Relaxed structures from a DFT study of a vacancy of Ga next to interstitial H in GaP (F-43m)

They can include metastable forms and reference structures, such as a clean host or a free molecule. Learned potentials proposed many of the starting structures, and made any amorphous part.

A periodic cell (Ga127HP128, net moment 2 μB), relaxed in DD-r2SCAN (10.7% exact exchange):
256
Lattice="-10.888 10.888 10.888 10.888 -10.888 10.888 10.888 10.888 -10.888" pbc="T T T"
Ga 10.886 8.164 -8.164
Ga 8.167 10.89 -8.163
P 6.809 6.82 -6.788
P 12.249 6.803 -6.805
P 9.523 9.524 -6.802
P 6.801 12.245 -6.802
Ga 10.886 5.444 -5.443
Ga 5.445 5.45 -5.439
Ga 8.161 8.196 -5.4
Ga 13.608 8.164 -5.443
Ga 5.471 10.883 -5.401
Ga 5.441 16.33 -5.442
P 6.805 4.084 -4.082
P 12.248 4.083 -4.083
P 4.085 6.808 -4.078
P 9.525 6.803 -4.082
P 12.246 9.524 -4.08
P 4.08 12.248 -4.081
P 6.801 14.967 -4.078
P 4.082 17.692 -4.083
P 6.823 9.548 -4.019
H 8.812 11.529 -3.367
Ga 5.444 2.722 -2.723
Ga 10.887 2.723 -2.721
Ga 16.328 2.725 -2.722
Ga 2.722 5.445 -2.72
Ga 8.161 5.447 -2.717
Ga 13.599 5.452 -2.724
Ga 5.454 8.178 -2.715
Ga 10.845 8.195 -2.718
Ga 2.725 10.884 -2.718
Ga 5.475 13.564 -2.714
Ga 2.73 16.321 -2.723
P 1.36 1.359 -1.361
P 12.248 1.361 -1.36
P 17.69 1.362 -1.36
P 4.082 4.081 -1.361
P 9.526 4.084 -1.361
P 14.964 4.088 -1.361
P 6.797 6.799 -1.354
P 12.232 6.82 -1.365
P 4.076 9.521 -1.353
P 9.465 9.545 -1.377
P 1.361 12.248 -1.361
P 6.831 12.176 -1.388
P 4.098 14.954 -1.365
P 1.366 17.686 -1.361
Ga 0 -0.002 0
Ga 10.89 0 0.004
Ga 16.331 0 0.002
Ga 2.722 2.721 -0.002
Ga 8.166 2.722 0
Ga 13.607 2.724 0.001
Ga 5.441 5.441 0.002
Ga 10.883 5.45 -0.001
Ga 16.328 5.445 0
Ga 2.718 8.164 0.002
Ga 8.158 8.178 -0.01
Ga 13.6 8.17 -0.003
Ga -0.001 10.889 0
Ga 5.457 10.885 -0.014
Ga 10.846 10.885 -0.026
Ga 2.728 13.605 -0.001
Ga 8.158 13.563 -0.032
Ga 0.001 16.33 0.001
Ga 5.447 16.322 -0.003
Ga 2.723 19.05 0
P 12.233 9.531 1.347
P 6.809 14.953 1.346
P 6.805 -1.363 1.361
P 12.253 -1.361 1.368
P 17.694 -1.36 1.364
P -1.362 1.361 1.36
P 4.089 1.361 1.355
P 9.526 1.36 1.362
P 14.969 1.362 1.362
P 1.362 4.085 1.357
P 6.805 4.081 1.362
P 12.246 4.086 1.36
P 17.69 4.083 1.361
P 4.081 6.803 1.363
P 9.522 6.808 1.359
P 14.965 6.808 1.359
P 1.358 9.527 1.362
P 6.797 9.521 1.367
P -1.362 12.249 1.362
P 4.085 12.244 1.358
P 9.525 12.248 1.364
P 1.363 14.968 1.36
P -1.361 17.692 1.362
P 4.085 17.687 1.358
P 1.361 20.412 1.361
Ga 10.889 -2.723 2.724
Ga 16.335 -2.718 2.732
Ga 2.733 -0.003 2.711
Ga 8.166 -0.002 2.722
Ga 13.617 0.002 2.732
Ga 0.002 2.724 2.713
Ga 5.446 2.721 2.722
Ga 10.887 2.723 2.722
Ga 16.329 2.721 2.724
Ga 2.722 5.445 2.722
Ga 8.163 5.445 2.721
Ga 13.607 5.445 2.721
Ga -0.002 8.169 2.722
Ga 5.441 8.164 2.725
Ga 10.883 8.168 2.717
Ga -2.724 10.888 2.722
Ga 2.723 10.886 2.721
Ga 8.161 10.884 2.719
Ga 0 13.61 2.722
Ga 5.445 13.605 2.716
Ga -2.721 16.34 2.733
Ga 2.723 16.33 2.721
P 12.251 -4.081 4.086
P 4.083 -1.364 4.082
P 9.526 -1.362 4.084
P 14.984 -1.357 4.099
P 1.378 1.367 4.066
P 6.805 1.359 4.084
P 12.248 1.362 4.084
P -1.356 4.099 4.067
P 4.086 4.085 4.081
P 9.526 4.084 4.083
P 14.968 4.083 4.083
P 1.362 6.809 4.081
P 6.805 6.804 4.085
P 12.246 6.807 4.081
P -1.363 9.527 4.084
P 4.081 9.527 4.086
P 9.526 9.527 4.083
P -4.084 12.249 4.084
P 1.361 12.249 4.083
P 6.805 12.248 4.083
P -1.361 14.971 4.084
P 4.084 14.968 4.08
Ga 10.888 -5.444 5.445
Ga 8.165 -2.726 5.441
Ga 13.615 -2.72 5.449
Ga 0.036 -0.017 5.407
Ga 5.444 -0.002 5.443
Ga 10.888 -0.001 5.445
Ga 2.73 2.724 5.442
Ga 8.165 2.722 5.444
Ga 13.61 2.721 5.446
Ga -2.74 2.757 5.409
Ga 5.446 5.445 5.446
Ga 10.887 5.444 5.444
Ga 0.002 5.453 5.442
Ga -2.724 8.166 5.444
Ga 2.722 8.169 5.446
Ga 8.166 8.166 5.444
Ga 13.607 8.165 5.443
Ga 0 10.888 5.444
Ga 5.444 10.889 5.444
Ga 10.887 10.887 5.444
Ga -2.723 13.611 5.445
Ga 2.722 13.61 5.443
Ga 8.164 13.609 5.444
Ga 5.443 16.329 5.442
P -1.265 1.456 6.709
P 6.804 -6.806 6.805
P 12.249 -6.804 6.806
P 4.082 -4.084 6.804
P 9.525 -4.084 6.805
P 6.804 -1.363 6.804
P 12.249 -1.361 6.806
P 4.084 1.361 6.806
P 9.526 1.361 6.805
P 1.377 4.099 6.8
P 6.805 4.082 6.807
P 12.248 4.082 6.805
P -1.362 6.806 6.806
P 4.088 6.811 6.805
P 9.526 6.804 6.806
P -4.086 9.526 6.804
P 1.36 9.527 6.807
P 6.806 9.529 6.806
P -6.806 12.248 6.805
P -1.361 12.249 6.805
P 4.082 12.249 6.806
Ga 10.888 -8.166 8.167
Ga 8.164 -5.444 8.166
Ga 5.442 -2.722 8.166
Ga 10.887 -2.722 8.165
Ga 2.719 0.002 8.165
Ga 8.165 0.001 8.165
Ga 5.444 2.723 8.168
Ga 10.888 2.721 8.167
Ga 0.035 2.758 8.184
Ga -2.721 5.441 8.164
Ga 8.166 5.444 8.168
Ga 2.732 5.455 8.169
Ga -5.444 8.164 8.166
Ga 0 8.166 8.168
Ga 5.447 8.17 8.168
Ga 10.89 8.162 8.166
Ga -8.166 10.887 8.166
Ga -2.721 10.887 8.165
Ga 2.721 10.888 8.168
Ga 8.167 10.889 8.167
P 9.525 -6.806 9.527
P 6.803 -4.083 9.527
P 12.246 -4.084 9.527
P 4.08 -1.36 9.526
P 9.526 -1.359 9.525
P 1.358 1.358 9.531
P 6.804 1.362 9.53
P -1.366 4.079 9.531
P 4.082 4.084 9.53
P 9.526 4.083 9.528
P -4.082 6.802 9.526
P 1.361 6.805 9.53
P 6.805 6.805 9.529
P -6.805 9.525 9.527
P -1.361 9.526 9.529
P 4.083 9.527 9.529
P 9.528 9.525 9.528
P -4.081 12.249 9.525
Ga 8.163 -8.165 10.888
Ga 10.886 -5.443 10.886
Ga 8.164 -2.718 10.885
Ga 5.442 0 10.888
Ga 2.72 2.721 10.891
Ga 8.165 2.725 10.892
Ga -0.002 5.442 10.89
Ga 5.444 5.446 10.892
Ga -2.723 8.164 10.888
Ga 2.723 8.166 10.892
Ga 8.166 8.166 10.89
Ga -5.441 10.886 10.884
P 9.527 -4.077 12.244
P 6.803 -1.361 12.249
P -1.361 6.804 12.25
P 4.082 1.362 12.25
P 1.361 4.083 12.251
P 6.805 4.089 12.256
P 4.085 6.808 12.255
Ga 8.163 -5.434 13.6
Ga 5.44 -2.722 13.609
Ga 2.712 0.002 13.603
Ga -0.002 2.721 13.61
Ga 5.443 2.724 13.613
Ga -2.721 5.433 13.602
Ga 2.722 5.445 13.612
Ga -5.444 8.162 13.609
P 6.802 -4.083 14.971
P 4.076 -1.361 14.966
P 1.36 1.362 14.972
P -1.361 4.082 14.972
P 4.084 4.086 14.974
P -4.083 6.798 14.966
Ga 5.44 0 16.33
Ga 2.722 2.723 16.333
P 1.36 -1.362 17.694
P -1.361 1.361 17.693

A periodic cell (Ga127HP128, charge -1, net moment 1 μB), relaxed in DD-r2SCAN (10.7% exact exchange):
256
Lattice="-10.888 10.888 10.888 10.888 -10.888 10.888 10.888 10.888 -10.888" pbc="T T T"
Ga 10.886 8.168 -8.166
Ga 8.164 10.888 -8.165
P 6.799 6.806 -6.796
P 12.249 6.806 -6.806
P 9.525 9.525 -6.804
P 6.803 12.247 -6.804
Ga 10.885 5.448 -5.443
Ga 5.426 5.462 -5.42
Ga 8.156 8.174 -5.436
Ga 5.445 10.889 -5.43
P 6.801 4.086 -4.081
P 12.248 4.088 -4.08
P 4.077 6.81 -4.051
P 9.526 6.807 -4.084
P 6.798 9.522 -4.074
P 4.077 12.232 -4.064
P 4.082 17.691 -4.083
Ga 5.435 2.728 -2.72
Ga 10.886 2.723 -2.721
Ga 13.61 5.447 -2.72
Ga 8.159 5.452 -2.72
Ga 5.384 8.232 -2.666
Ga 10.884 8.168 -2.721
Ga 8.157 10.891 -2.728
Ga 5.447 13.6 -2.727
Ga 2.723 16.327 -2.721
Ga 2.797 10.804 -2.648
P 6.803 1.362 -1.363
P 12.249 1.36 -1.362
P 4.069 4.087 -1.378
P 9.526 4.084 -1.363
P 14.971 4.082 -1.361
P 6.801 6.819 -1.378
P 12.248 6.806 -1.36
P 9.523 9.529 -1.363
P 1.379 12.234 -1.37
P 6.816 12.26 -1.362
P 4.083 14.966 -1.362
P 1.473 6.879 -1.221
P 4.008 9.414 -1.221
Ga 5.412 10.849 -0.083
Ga 5.446 0 0.001
Ga 10.889 -0.002 0.002
Ga 2.724 2.731 -0.003
Ga 8.167 2.721 -0.002
Ga 13.611 2.72 0.001
Ga 19.051 2.719 -0.006
Ga 5.443 5.445 -0.039
Ga 10.887 5.441 0.001
Ga 8.156 8.163 -0.003
Ga 10.884 10.887 -0.003
Ga 2.72 13.6 0.001
Ga 5.443 16.327 -0.003
H 2.078 8.81 0.61
P 1.339 4.081 1.34
P 6.806 9.549 1.34
P 4.103 12.244 1.34
P 1.36 -1.361 1.36
P 6.808 -1.361 1.363
P 12.249 -1.361 1.365
P 17.689 -1.363 1.363
P 4.082 1.36 1.358
P 9.528 1.36 1.363
P 14.969 1.358 1.364
P 20.41 1.357 1.359
P 6.802 4.085 1.353
P 12.249 4.079 1.363
P 17.69 4.079 1.36
P 4.126 6.762 1.378
P 9.527 6.805 1.358
P 1.276 9.612 1.45
P 1.361 14.972 1.358
Ga 5.448 -2.724 2.724
Ga 10.891 -2.724 2.732
Ga 16.327 -2.719 2.731
Ga 2.723 0 2.72
Ga 8.172 -0.004 2.729
Ga 13.612 -0.004 2.732
Ga 0 2.724 2.711
Ga 5.443 2.724 2.715
Ga 10.891 2.715 2.729
Ga 16.332 2.72 2.724
Ga 2.695 5.444 2.689
Ga 8.163 5.445 2.715
Ga 13.612 5.44 2.724
Ga -0.039 8.142 2.733
Ga 5.444 8.193 2.689
Ga 10.887 8.164 2.72
Ga 2.746 10.926 2.733
Ga 8.164 10.887 2.711
Ga -0.004 13.618 2.72
Ga 5.442 13.606 2.71
Ga -2.73 16.338 2.728
Ga 2.721 16.332 2.72
P 6.811 -4.081 4.088
P 12.25 -4.081 4.094
P 4.084 -1.362 4.082
P 9.534 -1.361 4.094
P 14.969 -1.363 4.094
P 1.359 1.361 4.078
P 6.805 1.363 4.081
P 12.248 1.354 4.094
P -1.363 4.081 4.078
P 4.077 4.09 4.069
P 9.524 4.083 4.081
P 14.969 4.077 4.088
P 1.356 6.803 4.077
P 6.798 6.81 4.069
P 12.249 6.803 4.082
P -1.375 9.528 4.089
P 4.085 9.531 4.077
P 9.527 9.528 4.078
P 1.359 12.263 4.089
P 6.806 12.25 4.078
P -1.365 14.975 4.084
P 4.085 14.971 4.079
Ga 2.722 -2.722 5.444
Ga -0.001 0.001 5.441
Ga 5.447 -0.002 5.444
Ga -2.722 2.722 5.441
Ga 2.72 2.724 5.436
Ga 8.171 2.717 5.446
Ga -5.443 5.442 5.441
Ga -0.002 5.441 5.439
Ga 5.44 5.447 5.431
Ga 10.889 5.44 5.444
Ga -2.732 8.166 5.448
Ga 2.72 8.167 5.433
Ga 8.164 8.168 5.436
Ga -0.002 10.89 5.441
Ga 5.446 10.89 5.439
Ga -2.728 13.616 5.447
Ga 2.722 13.62 5.448
Ga 10.887 -5.445 5.458
Ga 8.181 -2.73 5.458
Ga 13.612 -2.725 5.472
Ga 10.909 -0.021 5.474
Ga 13.617 2.706 5.458
P 12.253 -6.798 6.814
P 4.084 -4.083 6.805
P 9.543 -4.077 6.824
P 1.36 -1.361 6.804
P 6.808 -1.362 6.805
P 12.261 -1.374 6.843
P -1.359 1.362 6.802
P 4.083 1.363 6.8
P 9.531 1.356 6.808
P -4.083 4.084 6.803
P 1.361 4.083 6.802
P 6.803 4.085 6.797
P 12.249 4.079 6.805
P -1.362 6.805 6.802
P 4.081 6.806 6.798
P 9.524 6.804 6.8
P -4.089 9.528 6.808
P 1.361 9.527 6.8
P 6.804 9.526 6.802
P 4.082 12.25 6.802
P 9.526 12.247 6.802
P -1.363 12.25 6.804
Ga 10.884 -8.158 8.16
Ga 8.175 -5.447 8.161
Ga 13.543 -5.384 8.223
Ga 10.972 -2.797 8.24
Ga 5.449 -2.723 8.167
Ga 2.721 0.001 8.164
Ga 8.179 -0.013 8.171
Ga -0.001 2.722 8.163
Ga 5.446 2.722 8.163
Ga 10.9 2.709 8.171
Ga -2.722 5.443 8.164
Ga 2.722 5.445 8.162
Ga 8.166 5.442 8.163
Ga -5.447 8.165 8.168
Ga 0 8.166 8.163
Ga 5.443 8.165 8.162
Ga 10.886 8.166 8.164
Ga -8.169 10.892 8.167
Ga -2.724 10.889 8.167
Ga 2.722 10.888 8.163
Ga 8.165 10.888 8.163
Ga 5.445 13.61 8.164
P 12.247 -9.523 9.525
P 9.516 -6.816 9.526
P 6.81 -4.084 9.526
P 4.084 -1.36 9.525
P 9.542 -1.38 9.518
P 1.361 1.362 9.526
P 6.808 1.359 9.523
P -1.355 4.089 9.526
P 4.083 4.084 9.525
P 9.528 4.079 9.523
P -4.083 6.805 9.527
P 1.363 6.807 9.525
P 6.804 6.804 9.525
P 12.247 6.804 9.525
P -6.807 9.528 9.528
P -1.361 9.527 9.526
P 4.081 9.525 9.525
P 9.525 9.526 9.526
P 6.799 12.243 9.526
Ga 10.927 -5.413 10.805
Ga 10.888 -10.884 10.885
Ga 5.448 -5.443 10.885
Ga 2.722 -2.721 10.888
Ga 8.176 -2.72 10.889
Ga 5.444 0.003 10.887
Ga 10.863 0.025 10.863
Ga -2.719 2.725 10.882
Ga 2.72 2.724 10.888
Ga 8.157 2.73 10.887
Ga 0.003 5.447 10.889
Ga 5.439 5.448 10.889
Ga 10.884 5.443 10.887
Ga -8.167 8.166 10.888
Ga -2.72 8.164 10.889
Ga 2.721 8.167 10.89
Ga 8.163 8.167 10.888
Ga 5.441 10.885 10.889
P 4.083 -4.085 12.249
P 9.531 -4.103 12.228
P 1.36 -1.36 12.248
P 6.803 -1.361 12.246
P -1.358 1.365 12.247
P 4.082 1.364 12.25
P 9.515 1.372 12.249
P -4.079 4.086 12.248
P -6.804 6.805 12.248
P 9.524 6.805 12.25
P 1.363 4.086 12.251
P 6.799 4.089 12.251
P -1.358 6.807 12.252
P 4.08 6.807 12.253
Ga 8.17 -5.443 13.598
Ga 5.444 -2.722 13.608
Ga 2.72 0.002 13.61
Ga 8.158 0.003 13.608
Ga 0 2.724 13.611
Ga 5.437 2.729 13.616
Ga -2.721 5.444 13.612
Ga 2.719 5.448 13.62
P 6.805 -4.085 14.967
P 4.082 -1.362 14.97
P 1.362 1.363 14.972
P 6.801 1.364 14.972
P -1.36 4.085 14.972
P 4.082 4.089 14.98
Ga 2.721 -2.723 16.332
Ga -0.002 0 16.329
Ga 5.439 0.002 16.333
Ga -2.723 2.722 16.329
Ga 2.714 2.731 16.34
Ga -5.443 5.443 16.329
P 1.36 -1.361 17.692
P 4.08 1.361 17.692
P -4.085 4.083 17.691

A periodic cell (Ga127HP128, charge -2), relaxed in DD-r2SCAN (10.7% exact exchange):
256
Lattice="-10.888 10.888 10.888 10.888 -10.888 10.888 10.888 10.888 -10.888" pbc="T T T"
Ga 10.893 8.172 -8.168
Ga 8.169 10.888 -8.166
P 6.805 6.8 -6.796
P 12.249 6.808 -6.807
P 9.526 9.527 -6.804
P 6.804 12.248 -6.804
Ga 5.464 5.424 -5.416
Ga 10.889 5.45 -5.433
Ga 8.176 8.156 -5.434
Ga 5.448 10.881 -5.438
P 6.812 4.076 -4.052
P 4.089 6.798 -4.076
P 9.519 6.795 -4.073
P 6.805 9.518 -4.078
P 4.086 12.247 -4.079
Ga 5.513 2.653 -2.652
Ga 16.324 2.725 -2.72
Ga 10.821 2.806 -2.677
Ga 2.749 5.424 -2.701
Ga 8.234 5.375 -2.652
Ga 13.596 5.45 -2.728
Ga 5.464 8.138 -2.701
Ga 10.889 8.155 -2.727
Ga 2.727 10.881 -2.717
Ga 8.169 10.879 -2.72
Ga 5.446 13.609 -2.719
P 1.369 1.363 -1.361
P 12.234 1.381 -1.379
P 17.69 1.363 -1.36
P 4.114 4.076 -1.354
P 14.961 4.084 -1.362
P 1.369 6.8 -1.361
P 6.812 6.774 -1.353
P 12.249 6.808 -1.358
P 4.087 9.519 -1.361
P 9.525 9.519 -1.361
P 1.361 12.248 -1.361
P 6.805 12.246 -1.36
P 4.082 14.973 -1.362
P 6.913 1.455 -1.252
P 9.433 3.975 -1.252
Ga 10.821 5.399 -0.084
Ga 0.008 0.004 -0.004
Ga 16.328 0 0.002
Ga 2.75 2.724 -0.001
Ga 13.59 2.721 0.001
Ga 0.008 5.443 0.003
Ga 16.324 5.443 -0.003
Ga 8.164 8.137 -0.001
Ga 2.732 8.156 0.01
Ga 13.604 8.165 -0.009
Ga -0.001 10.888 0.004
Ga 5.445 10.879 0.003
Ga 10.884 10.88 -0.004
Ga 2.722 13.611 0.001
Ga 5.513 5.375 0.069
H 8.787 2.1 0.622
P 6.913 3.975 1.267
P 12.234 4.101 1.341
P 1.365 -1.357 1.36
P 17.692 -1.362 1.362
P 9.604 1.284 1.438
P -1.359 1.362 1.36
P 4.108 1.367 1.355
P 14.968 1.363 1.359
P 1.369 4.083 1.36
P 17.69 4.082 1.359
P -1.36 6.806 1.361
P 4.093 6.795 1.354
P 9.52 6.78 1.355
P 1.361 9.527 1.361
P 6.804 9.519 1.36
P 12.244 9.522 1.36
P -1.362 12.25 1.364
P 4.082 12.247 1.361
P 9.526 12.246 1.36
P 1.359 14.971 1.362
P -1.362 17.694 1.363
Ga 5.448 -2.708 2.708
Ga 10.888 -2.722 2.722
Ga 16.336 -2.728 2.729
Ga 2.743 0.021 2.702
Ga 8.134 -0.014 2.736
Ga 13.609 0 2.722
Ga 0.008 2.726 2.719
Ga 16.328 2.721 2.722
Ga 5.488 2.806 2.656
Ga 10.901 2.754 2.736
Ga 2.732 5.45 2.724
Ga 8.081 5.399 2.656
Ga 13.596 5.44 2.708
Ga 10.867 8.145 2.702
Ga -0.003 8.172 2.728
Ga 5.438 8.155 2.724
Ga -2.727 10.892 2.731
Ga 2.716 10.89 2.728
Ga 8.161 10.88 2.719
Ga -0.004 13.614 2.731
Ga 5.444 13.611 2.72
Ga -2.719 16.331 2.731
Ga 2.722 16.337 2.721
P 6.803 -4.079 4.079
P 12.251 -4.083 4.085
P 4.084 -1.355 4.077
P 9.523 -1.366 4.088
P 14.971 -1.363 4.085
P 1.365 1.362 4.079
P 6.787 1.381 4.069
P 12.253 1.365 4.088
P -1.361 4.083 4.082
P 4.079 4.08 4.084
P 9.506 4.101 4.069
P 14.966 4.084 4.079
P 1.358 6.808 4.084
P 6.807 6.808 4.084
P 12.242 6.804 4.077
P -1.362 9.531 4.088
P 4.08 9.529 4.084
P 9.526 9.522 4.079
P 1.356 12.25 4.088
P 6.805 12.248 4.082
P -4.084 12.251 4.091
P -1.363 14.971 4.091
P 4.085 14.972 4.079
Ga 5.443 -5.439 5.44
Ga 10.895 -5.449 5.45
Ga 2.725 -2.715 5.438
Ga 8.167 -2.726 5.448
Ga 0.005 0.002 5.438
Ga 5.448 0.014 5.43
Ga 10.888 0 5.444
Ga -2.721 2.723 5.444
Ga 2.723 2.731 5.439
Ga 8.166 2.721 5.425
Ga 13.613 2.721 5.448
Ga -0.002 5.449 5.445
Ga 10.873 5.44 5.43
Ga 16.327 5.444 5.44
Ga 5.438 5.45 5.43
Ga -2.732 8.172 5.445
Ga 2.715 8.173 5.448
Ga 8.156 8.165 5.439
Ga 13.603 8.162 5.438
Ga 5.439 10.89 5.445
Ga 10.885 10.883 5.438
Ga 2.716 13.619 5.445
Ga 13.618 -2.731 5.453
Ga -5.45 10.887 5.455
Ga -0.021 10.909 5.466
Ga -2.724 13.612 5.473
P 6.803 -6.804 6.805
P 12.257 -6.805 6.81
P 4.083 -4.08 6.802
P 9.529 -4.086 6.809
P 1.361 -1.359 6.802
P 6.803 -1.357 6.801
P 12.251 -1.363 6.805
P -1.362 1.359 6.805
P 4.081 1.364 6.803
P 9.525 1.363 6.802
P -4.084 4.085 6.805
P 1.356 4.084 6.808
P 6.803 4.084 6.796
P 12.244 4.084 6.801
P -1.364 6.808 6.803
P 4.08 6.808 6.806
P 9.524 6.807 6.803
P 14.968 6.804 6.802
P -4.081 9.527 6.802
P 1.354 9.533 6.807
P 6.804 9.531 6.808
P 12.246 9.527 6.802
P -6.795 12.256 6.815
P -1.368 12.255 6.83
P 4.08 12.252 6.803
P 1.361 14.968 6.802
Ga 10.896 -8.169 8.168
Ga 8.166 -5.447 8.169
Ga 5.443 -2.718 8.162
Ga 10.895 -2.728 8.171
Ga 2.722 0.002 8.162
Ga 8.167 0 8.163
Ga -0.003 2.723 8.167
Ga 5.445 2.725 8.159
Ga 10.888 2.721 8.163
Ga 2.718 5.449 8.166
Ga 8.162 5.443 8.159
Ga 13.606 5.444 8.162
Ga -2.726 5.452 8.168
Ga -5.45 8.18 8.16
Ga -0.015 8.18 8.171
Ga 5.439 8.17 8.166
Ga 10.886 8.165 8.162
Ga -8.156 10.887 8.161
Ga 2.708 10.902 8.171
Ga 8.164 10.89 8.167
Ga -2.807 10.954 8.211
P 9.53 -6.806 9.528
P 6.803 -4.082 9.526
P 4.085 -1.357 9.526
P 9.528 -1.362 9.527
P 1.359 1.36 9.527
P 6.805 1.363 9.525
P -1.364 4.085 9.528
P 4.082 4.084 9.526
P 9.524 4.082 9.525
P -4.085 6.814 9.526
P 1.356 6.809 9.526
P 6.804 6.806 9.526
P 12.244 6.803 9.526
P -6.809 9.527 9.53
P -1.382 9.541 9.509
P 4.078 9.531 9.526
P 9.527 9.529 9.527
Ga -5.4 10.954 10.804
Ga 8.167 -8.166 10.888
Ga 8.165 -2.722 10.889
Ga 5.444 0.002 10.887
Ga -2.722 2.721 10.888
Ga 2.722 2.721 10.888
Ga 8.166 2.722 10.889
Ga 0 5.447 10.89
Ga 5.446 5.441 10.889
Ga 10.885 5.443 10.887
Ga -5.443 5.452 10.885
Ga -8.165 8.172 10.879
Ga -2.722 8.185 10.889
Ga 2.725 8.162 10.889
Ga 8.167 8.166 10.888
Ga 0.013 10.874 10.856
P 4.08 -4.081 12.246
P 6.805 -1.359 12.25
P -4.083 4.085 12.247
P -6.807 6.808 12.246
P -1.363 6.808 12.248
P -4.101 9.541 12.229
P 1.365 9.522 12.246
P 4.082 1.361 12.251
P 1.361 4.083 12.25
P 6.805 4.082 12.252
P 4.086 6.802 12.251
Ga 8.164 -5.445 13.608
Ga 5.439 -2.723 13.609
Ga 2.716 -0.005 13.608
Ga -0.001 2.718 13.61
Ga 5.445 2.719 13.619
Ga -2.721 5.447 13.61
Ga 2.727 5.439 13.617
P 6.804 -4.085 14.967
P 4.08 -1.361 14.969
P 1.361 1.362 14.972
P -1.36 4.083 14.972
P 4.087 4.083 14.98
Ga -2.723 2.721 16.332
Ga 2.732 2.712 16.343
P -1.36 1.361 17.693
